Relaxed crystal structures

LaMgB5O10 (P21/c), relaxed in r2SCAN:
{"group": "P2_1/c", "cell": {"a": 8.816, "b": 7.611, "c": 12.688, "beta": 131.7}, "sites": [["La", "4e", 0.0515, 0.1887, 0.2349], ["Mg", "4e", 0.4889, 0.587, 0.8793], ["B", "4e", 0.0984, 0.6707, 0.6116], ["B", "4e", 0.1595, 0.5934, 1.0103], ["B", "4e", 0.2684, 0.0334, 0.0518], ["B", "4e", 0.3582, 0.5851, 0.2703], ["B", "4e", 0.4881, 0.1851, 0.9159], ["O", "4e", 0.0319, 0.7202, 0.9928], ["O", "4e", 0.081, 0.1042, 0.9137], ["O", "4e", 0.1239, 0.5347, 0.8954], ["O", "4e", 0.2188, 0.7238, 0.2431], ["O", "4e", 0.2331, 0.5225, 0.6454], ["O", "4e", 0.3246, 0.5372, 0.1425], ["O", "4e", 0.327, 0.077, 0.8167], ["O", "4e", 0.318, 0.6271, 0.5103], ["O", "4e", 0.4392, 0.1524, 0.4314], ["O", "4e", 0.4367, 0.1558, 0.1236]]}

YMgB5O10 (P21/c), relaxed in r2SCAN:
{"group": "P2_1/c", "cell": {"a": 8.546, "b": 7.575, "c": 12.269, "beta": 130.5}, "sites": [["Y", "4e", 0.0534, 0.1882, 0.2395], ["Mg", "4e", 0.4727, 0.5914, 0.872], ["B", "4e", 0.0877, 0.6731, 0.6049], ["B", "4e", 0.1536, 0.5994, -0.005], ["B", "4e", 0.2774, 0.0315, 0.0545], ["B", "4e", 0.3423, 0.5763, 0.2581], ["B", "4e", 0.4767, 0.189, 0.9113], ["O", "4e", 0.0252, 0.7284, 0.9798], ["O", "4e", 0.0926, 0.1068, 0.9171], ["O", "4e", 0.1163, 0.5493, 0.8749], ["O", "4e", 0.1962, 0.71, 0.2312], ["O", "4e", 0.2339, 0.5281, 0.648], ["O", "4e", 0.313, 0.5339, 0.1272], ["O", "4e", 0.3128, 0.0892, 0.8034], ["O", "4e", 0.3271, 0.6271, 0.5087], ["O", "4e", 0.4221, 0.1498, 0.4268], ["O", "4e", 0.4522, 0.1506, 0.1338]]}

Y2MgB4O10 (P21/c), relaxed in r2SCAN:
{"group": "P2_1/c", "cell": {"a": 4.505, "b": 7.248, "c": 9.405, "beta": 91.26}, "sites": [["Y", "4e", 0.9963, 0.0997, 0.3352], ["Mg", "2a", 0, 0, 0], ["B", "4e", 0.4718, 0.2628, 0.0859], ["B", "4e", 0.536, 0.4034, 0.3398], ["O", "4e", 0.2489, 0.3889, 0.0406], ["O", "4e", 0.668, 0.2937, 0.4638], ["O", "4e", 0.672, 0.3284, 0.2058], ["O", "4e", 0.321, 0.0909, 0.1429], ["O", "4e", 0.223, 0.4049, 0.3361]]}

MgAl4B2O10 (P21/c), relaxed in r2SCAN:
{"group": "P2_1/c", "cell": {"a": 7.197, "b": 4.345, "c": 9.499, "beta": 108.69}, "sites": [["Mg", "2d", 0.5, 0.5, 0], ["Al", "4e", 0.296, 0.0199, 0.1686], ["Al", "4e", 0.0756, 0.494, 0.8918], ["B", "4e", 0.7076, 0.073, 0.1467], ["O", "4e", 0.289, 0.7945, -0.0026], ["O", "4e", 0.121, 0.7437, 0.2428], ["O", "4e", 0.5383, 0.214, 0.1815], ["O", "4e", 0.2843, 0.2572, 0.8477], ["O", "4e", 0.1121, 0.2832, 0.0621]]}

SrB6O10 (P21), relaxed in r2SCAN:
{"group": "P2_1", "cell": {"a": 14.858, "b": 4.208, "c": 4.459, "beta": 98.94}, "sites": [["Sr", "2a", 0.1827, 0.9584, 0.878], ["B", "2a", 0.0937, 0.4845, 0.3748], ["B", "2a", 0.0009, 0.9611, 0.1783], ["B", "2a", 0.2723, 0.4842, 0.4591], ["B", "2a", 0.3636, 0.9624, 0.3669], ["B", "2a", 0.3667, 0.4639, 0.0157], ["B", "2a", 0.4545, 0.9662, 0.8919], ["O", "2a", 0.1824, 0.3738, 0.3269], ["O", "2a", 0.0837, 0.8214, 0.3154], ["O", "2a", 0.0791, 0.4141, 0.6837], ["O", "2a", 0.0203, 0.3177, 0.1419], ["O", "2a", 0.2792, 0.8205, 0.4069], ["O", "2a", 0.2918, 0.4048, 0.7817], ["O", "2a", 0.343, 0.3164, 0.297], ["O", "2a", 0.3848, 0.817, 0.0629], ["O", "2a", 0.4384, 0.9102, 0.5866], ["O", "2a", 0.4554, 0.3189, 0.9697]]}

BeAl4B2O10 (P21/c), relaxed in r2SCAN:
{"group": "P2_1/c", "cell": {"a": 7.12, "b": 4.247, "c": 9.408, "beta": 110.32}, "sites": [["Be", "2d", 0.5, 0.5, 0], ["Al", "4e", 0.3007, 0.0184, 0.1732], ["Al", "4e", 0.0815, 0.4886, 0.8953], ["B", "4e", 0.6969, 0.0829, 0.1376], ["O", "4e", 0.3081, 0.7662, 0.0068], ["O", "4e", 0.1245, 0.7431, 0.2462], ["O", "4e", 0.5277, 0.2385, 0.1695], ["O", "4e", 0.2985, 0.2537, 0.86], ["O", "4e", 0.1056, 0.2708, 0.0635]]}

LiAl3SiB2O10 (P21), relaxed in r2SCAN:
{"group": "P2_1", "cell": {"a": 7.092, "b": 4.277, "c": 9.382, "beta": 109.64}, "sites": [["Li", "2a", 0.5016, 0.5002, 0.7527], ["Al", "2a", 0.3031, 0.0159, 0.9252], ["Al", "2a", 0.6958, 0.9851, 0.5788], ["Si", "2a", 0.0853, 0.4981, 0.648], ["Al", "2a", 0.9147, 0.5051, 0.8566], ["B", "2a", 0.7028, 0.073, 0.8933], ["B", "2a", 0.2913, 0.934, 0.6061], ["O", "2a", 0.2783, 0.7822, 0.7436], ["O", "2a", 0.7127, 0.2055, 0.7507], ["O", "2a", 0.1183, 0.7459, 0.9891], ["O", "2a", 0.8957, 0.2594, 0.5088], ["O", "2a", 0.5361, 0.2108, 0.93], ["O", "2a", 0.4525, 0.7999, 0.5636], ["O", "2a", 0.2765, 0.2702, 0.6015], ["O", "2a", 0.7157, 0.7417, 0.9012], ["O", "2a", 0.1108, 0.2863, 0.8045], ["O", "2a", 0.8956, 0.7088, 0.6802]]}

LiAl3SiB2O10 (Pc), relaxed in r2SCAN:
{"group": "Pc", "cell": {"a": 7.089, "b": 4.282, "c": 9.368, "beta": 109.63}, "sites": [["Li", "2a", 0.4993, 0.2441, 0.7501], ["Al", "2a", 0.3028, 0.7652, 0.9223], ["Al", "2a", 0.6956, 0.7339, 0.5762], ["Si", "2a", 0.0814, 0.2461, 0.6452], ["Al", "2a", 0.9117, 0.2525, 0.8545], ["B", "2a", 0.7019, 0.813, 0.8921], ["B", "2a", 0.2913, 0.675, 0.6063], ["O", "2a", 0.2796, 0.5294, 0.7462], ["O", "2a", 0.7129, 0.9513, 0.7522], ["O", "2a", 0.1104, 0.505, 0.994], ["O", "2a", 0.8903, 0.0168, 0.513], ["O", "2a", 0.5403, 0.9551, 0.9334], ["O", "2a", 0.4552, 0.5438, 0.566], ["O", "2a", 0.2735, 0.0107, 0.5994], ["O", "2a", 0.7121, 0.4827, 0.8991], ["O", "2a", 0.1128, 0.0413, 0.8072], ["O", "2a", 0.8978, 0.4645, 0.6833]]}

BeAl4B2O10 (Pc), no spin, relaxed in r2SCAN:
{"group": "Pc", "cell": {"a": 7.119, "b": 4.248, "c": 9.41, "beta": 110.31}, "sites": [["Be", "2a", 0.5043, 0.2623, 0.9994], ["Al", "2a", 0.3008, 0.77, 0.1734], ["Al", "2a", 0.6994, 0.7335, 0.8271], ["Al", "2a", 0.082, 0.2385, 0.895], ["Al", "2a", 0.919, 0.2615, 0.1045], ["B", "2a", 0.6962, 0.8344, 0.1376], ["B", "2a", 0.3024, 0.6684, 0.8622], ["O", "2a", 0.3079, 0.5178, 0.0068], ["O", "2a", 0.6915, 0.9856, 0.9934], ["O", "2a", 0.1246, 0.4932, 0.2459], ["O", "2a", 0.8757, 0.0068, 0.7535], ["O", "2a", 0.5285, 0.988, 0.171], ["O", "2a", 0.473, 0.5115, 0.8316], ["O", "2a", 0.2973, 0.0039, 0.8588], ["O", "2a", 0.7006, 0.4968, 0.139], ["O", "2a", 0.1054, 0.021, 0.0629], ["O", "2a", 0.8941, 0.4794, 0.936]]}

BeAl4B2O10 (Pc), relaxed in r2SCAN:
{"group": "Pc", "cell": {"a": 7.266, "b": 4.33, "c": 9.397, "beta": 109.47}, "sites": [["Be", "2a", 0.1364, 0.3272, 0.5756], ["Al", "2a", 0.4861, 0.2357, -0.0037], ["Al", "2a", 0.6945, 0.7262, 0.8275], ["Al", "2a", 0.0821, 0.219, 0.8846], ["Al", "2a", 0.918, 0.2477, 0.1048], ["B", "2a", 0.6994, 0.8393, 0.1439], ["B", "2a", 0.3004, 0.6628, 0.8539], ["O", "2a", 0.2797, 0.5007, -0.0041], ["O", "2a", 0.6995, 0.9869, 0.993], ["O", "2a", 0.1217, 0.4926, 0.2324], ["O", "2a", 0.8789, 0.008, 0.7532], ["O", "2a", 0.5436, 1.0042, 0.173], ["O", "2a", 0.482, 0.5274, 0.85], ["O", "2a", 0.2914, -0.0143, 0.8674], ["O", "2a", 0.7048, 0.5059, 0.1463], ["O", "2a", 0.0881, 0.0124, 0.0533], ["O", "2a", 0.9094, 0.4951, 0.9443]]}

BeAl4B2O10 (P-1), relaxed in r2SCAN:
{"group": "P-1", "cell": {"a": 9.301, "b": 7.952, "c": 8.8, "alpha": 114.33, "beta": 63.87, "gamma": 95.32}, "sites": [["Be", "2i", 0.7855, 0.1501, 0.2488], ["Be", "2i", 0.282, 0.1472, 0.2448], ["Al", "1e", 0.5, 0.5, 0], ["Al", "1b", 0, 0, 0.5], ["Al", "2i", 0.9468, 0.1341, 0.8892], ["Al", "2i", 0.4182, 0.1058, 0.854], ["Al", "2i", 0.7422, 0.234, 0.7682], ["Al", "2i", 0.0495, 0.3606, 0.6797], ["Al", "2i", 0.5416, 0.32, 0.6399], ["Al", "2i", 0.3448, 0.4427, 0.5589], ["Al", "2i", 0.8448, 0.4444, 0.5582], ["B", "2i", 0.0911, 0.2427, 0.1399], ["B", "2i", 0.5834, 0.2413, 0.1441], ["B", "2i", 0.6912, 0.9319, 0.432], ["B", "2i", 0.1904, 0.4328, 0.9364], ["O", "2i", 0.0782, 0.7634, 0.4385], ["O", "2i", 0.594, 0.7836, 0.4591], ["O", "2i", 0.8752, 0.8827, 0.3679], ["O", "2i", 0.3781, 0.8956, 0.3711], ["O", "2i", 0.164, 0.9754, 0.2696], ["O", "2i", 0.6861, 0.9855, 0.2956], ["O", "2i", 0.9799, 0.1037, 0.1668], ["O", "2i", 0.4783, 0.1031, 0.1791], ["O", "2i", 0.2538, 0.1849, 0.092], ["O", "2i", 0.7485, 0.1826, 0.0967], ["O", "2i", 0.0861, 0.2895, 0.9924], ["O", "2i", 0.5668, 0.273, 0.9891], ["O", "2i", 0.369, 0.3669, 0.8816], ["O", "2i", 0.867, 0.3799, 0.8953], ["O", "2i", 0.1799, 0.4566, 0.7882], ["O", "2i", 0.6627, 0.438, 0.7689], ["O", "2i", 0.4763, 0.569, 0.6725], ["O", "2i", 0.9738, 0.5762, 0.677], ["O", "2i", 0.2814, 0.6646, 0.5624], ["O", "2i", 0.7855, 0.6615, 0.5553]]}

MgAl3B3O10 (P-1), relaxed in r2SCAN:
{"group": "P-1", "cell": {"a": 9.32, "b": 7.96, "c": 8.753, "alpha": 113.74, "beta": 64.53, "gamma": 96.39}, "sites": [["Mg", "2i", 0.9477, 0.1256, 0.9084], ["Mg", "2i", 0.4128, 0.0925, 0.8729], ["Al", "1e", 0.5, 0.5, 0], ["Al", "1b", 0, 0, 0.5], ["Al", "2i", 0.7383, 0.2254, 0.7736], ["Al", "2i", 0.0457, 0.3537, 0.6894], ["Al", "2i", 0.537, 0.3108, 0.646], ["Al", "2i", 0.3449, 0.4384, 0.5602], ["Al", "2i", 0.8445, 0.4398, 0.5612], ["B", "2i", 0.7658, 0.1585, 0.2617], ["B", "2i", 0.2607, 0.1612, 0.258], ["B", "2i", 0.0728, 0.2676, 0.1552], ["B", "2i", 0.5546, 0.2536, 0.1627], ["B", "2i", 0.6986, 0.9409, 0.4389], ["B", "2i", 0.1982, 0.4421, 0.9398], ["O", "2i", 0.0812, 0.7669, 0.4348], ["O", "2i", 0.5973, 0.7864, 0.4575], ["O", "2i", 0.8738, 0.884, 0.3747], ["O", "2i", 0.3722, 0.8973, 0.3745], ["O", "2i", 0.1711, 0.9965, 0.278], ["O", "2i", 0.6962, 1.0005, 0.3016], ["O", "2i", 0.9444, 0.1326, 0.169], ["O", "2i", 0.4311, 0.1241, 0.1918], ["O", "2i", 0.2232, 0.1958, 0.1271], ["O", "2i", 0.7068, 0.1681, 0.1287], ["O", "2i", 0.0944, 0.3078, 0.9997], ["O", "2i", 0.5646, 0.2767, 0.9964], ["O", "2i", 0.3694, 0.3772, 0.8837], ["O", "2i", 0.8606, 0.3707, 0.8977], ["O", "2i", 0.1837, 0.462, 0.7859], ["O", "2i", 0.6648, 0.4333, 0.7665], ["O", "2i", 0.4863, 0.5647, 0.665], ["O", "2i", 0.9846, 0.5644, 0.6679], ["O", "2i", 0.2843, 0.6695, 0.5672], ["O", "2i", 0.7889, 0.6632, 0.5606]]}

LiAl2SiB3O10 (P-1), relaxed in r2SCAN:
{"group": "P-1", "cell": {"a": 9.189, "b": 7.955, "c": 8.722, "alpha": 112.93, "beta": 64.26, "gamma": 96.26}, "sites": [["Li", "2i", 0.9536, 0.1176, 0.9144], ["Li", "2i", 0.407, 0.087, 0.868], ["Al", "1e", 0.5, 0.5, 0], ["Al", "1b", 0, 0, 0.5], ["Al", "2i", 0.7372, 0.226, 0.7807], ["Si", "2i", 0.0495, 0.3527, 0.6841], ["Si", "2i", 0.5359, 0.3072, 0.6497], ["Al", "2i", 0.346, 0.4463, 0.5634], ["Al", "2i", 0.8459, 0.4395, 0.5541], ["B", "2i", 0.7673, 0.1493, 0.2541], ["B", "2i", 0.2728, 0.1255, 0.2179], ["B", "2i", 0.0722, 0.257, 0.1487], ["B", "2i", 0.5585, 0.2469, 0.1573], ["B", "2i", 0.6974, 0.9399, 0.4326], ["B", "2i", 0.189, 0.4345, 0.9435], ["O", "2i", 0.0761, 0.763, 0.431], ["O", "2i", 0.5895, 0.7816, 0.4532], ["O", "2i", 0.8705, 0.8751, 0.3809], ["O", "2i", 0.3729, 0.8914, 0.379], ["O", "2i", 0.1735, 0.9909, 0.2731], ["O", "2i", 0.6962, -0.0056, 0.2979], ["O", "2i", 0.9439, 0.1336, 0.1802], ["O", "2i", 0.4308, 0.1241, 0.1971], ["O", "2i", 0.2284, 0.1968, 0.1237], ["O", "2i", 0.7092, 0.1765, 0.1321], ["O", "2i", 0.0929, 0.3, 0.9961], ["O", "2i", 0.5676, 0.2826, 1.0003], ["O", "2i", 0.3738, 0.3773, 0.8751], ["O", "2i", 0.8694, 0.382, 0.8873], ["O", "2i", 0.1747, 0.4581, 0.7878], ["O", "2i", 0.6603, 0.4272, 0.7609], ["O", "2i", 0.4881, 0.5565, 0.6635], ["O", "2i", 0.9785, 0.5629, 0.6739], ["O", "2i", 0.294, 0.678, 0.5589], ["O", "2i", 0.7985, 0.6445, 0.5292]]}

LiAl2SiB3O10 (P-1), no spin, relaxed in r2SCAN:
{"group": "P-1", "cell": {"a": 9.259, "b": 7.906, "c": 8.668, "alpha": 113.86, "beta": 64.84, "gamma": 96.81}, "sites": [["Li", "2i", 0.951, 0.1144, 0.9197], ["Li", "2i", 0.3982, 0.0836, 0.8827], ["Si", "1e", 0.5, 0.5, 0], ["Si", "1b", 0, 0, 0.5], ["Si", "2i", 0.7359, 0.2223, 0.777], ["Al", "2i", 0.0437, 0.3557, 0.699], ["Al", "2i", 0.5361, 0.3027, 0.6433], ["Al", "2i", 0.3449, 0.44, 0.5606], ["Al", "2i", 0.8468, 0.4427, 0.5564], ["B", "2i", 0.7684, 0.1544, 0.2559], ["B", "2i", 0.2633, 0.1658, 0.2538], ["B", "2i", 0.0712, 0.2622, 0.1507], ["B", "2i", 0.5549, 0.2476, 0.1697], ["B", "2i", 0.7031, 0.9438, 0.4386], ["B", "2i", 0.201, 0.4431, 0.9429], ["O", "2i", 0.0855, 0.7759, 0.4327], ["O", "2i", 0.6013, 0.7887, 0.4572], ["O", "2i", 0.8799, 0.8883, 0.3837], ["O", "2i", 0.3622, 0.8922, 0.3701], ["O", "2i", 0.1693, 0.9884, 0.283], ["O", "2i", 0.6972, 0.0005, 0.3057], ["O", "2i", 0.9423, 0.1363, 0.173], ["O", "2i", 0.4286, 0.1259, 0.1904], ["O", "2i", 0.2193, 0.1951, 0.1293], ["O", "2i", 0.7035, 0.171, 0.1325], ["O", "2i", 0.0964, 0.3127, 0.9993], ["O", "2i", 0.5678, 0.2808, 0.9871], ["O", "2i", 0.3776, 0.386, 0.888], ["O", "2i", 0.8507, 0.3661, 0.8922], ["O", "2i", 0.1864, 0.4626, 0.7885], ["O", "2i", 0.6641, 0.4315, 0.7749], ["O", "2i", 0.4882, 0.5639, 0.6651], ["O", "2i", 0.9842, 0.5589, 0.6672], ["O", "2i", 0.2862, 0.6679, 0.5622], ["O", "2i", 0.7913, 0.6648, 0.5593]]}
